Relaxed structures: Im-3m W(111) on Fd-3m TiW(111) [bcc (111)]

1 cell of W(111) on 1 of TiW(111), with [01-1] along [10-1]; the film is strained by +0.4% and +0.4% in the plane and −0.1% along its normal. The learned potential PET-MAD placed the film on the substrate, for up to three pairs of terminations. DFT then relaxed up to 6 Å on each side of the interface, with the rest of the substrate held and the rest of the film rigid, and the same atoms of each slab alone.

The interface (Ti8W21), relaxed in r2SCAN+rVV10:
29
Lattice="4.4839 0 0 -2.2419 3.8831 0 0 0 38.4" pbc="T T F"
Ti -0.005 2.585 6.651
Ti 2.243 3.88 7.516
W 2.246 1.294 8.268
W -0.001 2.588 9.227
Ti 2.24 3.882 10.169
Ti 2.242 1.294 11.078
W 0 2.589 11.976
W 0 0 12.891
Ti 2.242 1.294 13.807
Ti 0 2.589 14.722
W 4.469 0.008 15.639
W 2.222 1.305 16.553
Ti -0.033 2.607 17.461
Ti 4.441 0.024 18.371
W 2.207 1.313 19.258
W -0.027 2.603 20.18
W 4.457 0.014 21.097
W 2.222 1.304 21.992
W -0.018 2.597 22.906
W 4.473 0.004 23.799
W 2.234 1.297 24.714
W -0.004 2.59 25.608
W 2.241 3.882 26.533
W 2.242 1.294 27.453
W 0.002 2.589 28.36
W 0.003 0.001 29.273
W 2.248 1.293 30.244
W 0.006 2.591 31.025
W 0.005 0 31.753

The strained slab of Im-3m W(111) alone (W13), relaxed in r2SCAN+rVV10:
13
Lattice="4.4839 0 0 -2.2419 3.8831 0 0 0 24" pbc="T T F"
W 4.478 0.004 6.819
W 2.232 1.3 7.541
W -0.019 2.6 8.256
W 4.466 0.01 9.299
W 2.227 1.303 10.175
W -0.017 2.599 11.091
W 4.468 0.009 12.026
W 2.227 1.305 12.946
W -0.013 2.599 13.853
W 4.472 0.011 14.767
W 2.233 1.304 15.737
W -0.009 2.602 16.518
W 4.473 0.011 17.246

The interface (Ti8W21), relaxed in r2SCAN+rVV10:
29
Lattice="4.4839 0 0 -2.2419 3.8831 0 0 0 38.4" pbc="T T F"
Ti -2.238 3.881 6.601
W 2.247 1.287 7.598
W 0.003 2.584 8.293
Ti 0 0 9.268
Ti 2.242 1.294 10.212
W -0.001 2.588 11.105
W 0 0 12.014
Ti 2.242 1.294 12.929
Ti 0 2.589 13.845
W 0 0 14.76
W 2.248 1.292 15.683
Ti 0.001 2.59 16.588
Ti 4.463 0.015 17.484
W 2.221 1.309 18.433
W -0.016 2.601 19.297
Ti 4.462 0.016 20.236
W 2.223 1.309 21.149
W -0.011 2.599 22.013
W 4.47 0.012 22.976
W 2.238 1.301 23.848
W -0.003 2.595 24.771
W 0.003 0.003 25.653
W 2.249 1.294 26.579
W 0.009 2.59 27.499
W 0.011 0.001 28.406
W 2.253 1.296 29.319
W 0.015 2.589 30.29
W 0.014 0.003 31.071
W 2.255 1.296 31.799

The interface (Ti8W21), relaxed in r2SCAN+rVV10:
29
Lattice="4.4839 0 0 -2.2419 3.8831 0 0 0 38.4" pbc="T T F"
W 2.242 3.878 6.721
W 2.245 1.29 7.431
Ti 0.002 2.585 8.118
Ti 2.242 3.882 9.193
W 2.241 1.292 10.087
W -0.001 2.588 10.993
Ti 0 0 11.899
Ti 2.242 1.294 12.814
W 0 2.589 13.729
W 0 0 14.645
Ti 2.251 1.29 15.57
Ti -0.017 2.6 16.456
W 4.458 0.018 17.381
W 2.214 1.316 18.305
Ti -0.044 2.621 19.208
Ti 4.437 0.034 20.118
W 2.203 1.324 21.003
W -0.031 2.614 21.927
W 4.456 0.024 22.852
W 2.222 1.314 23.741
W -0.018 2.607 24.645
W 4.474 0.014 25.532
W 2.234 1.306 26.455
W -0.006 2.602 27.375
W -0.004 0.014 28.282
W 2.238 1.308 29.195
W 0 2.601 30.165
W -0.001 0.015 30.947
W 2.24 1.308 31.675
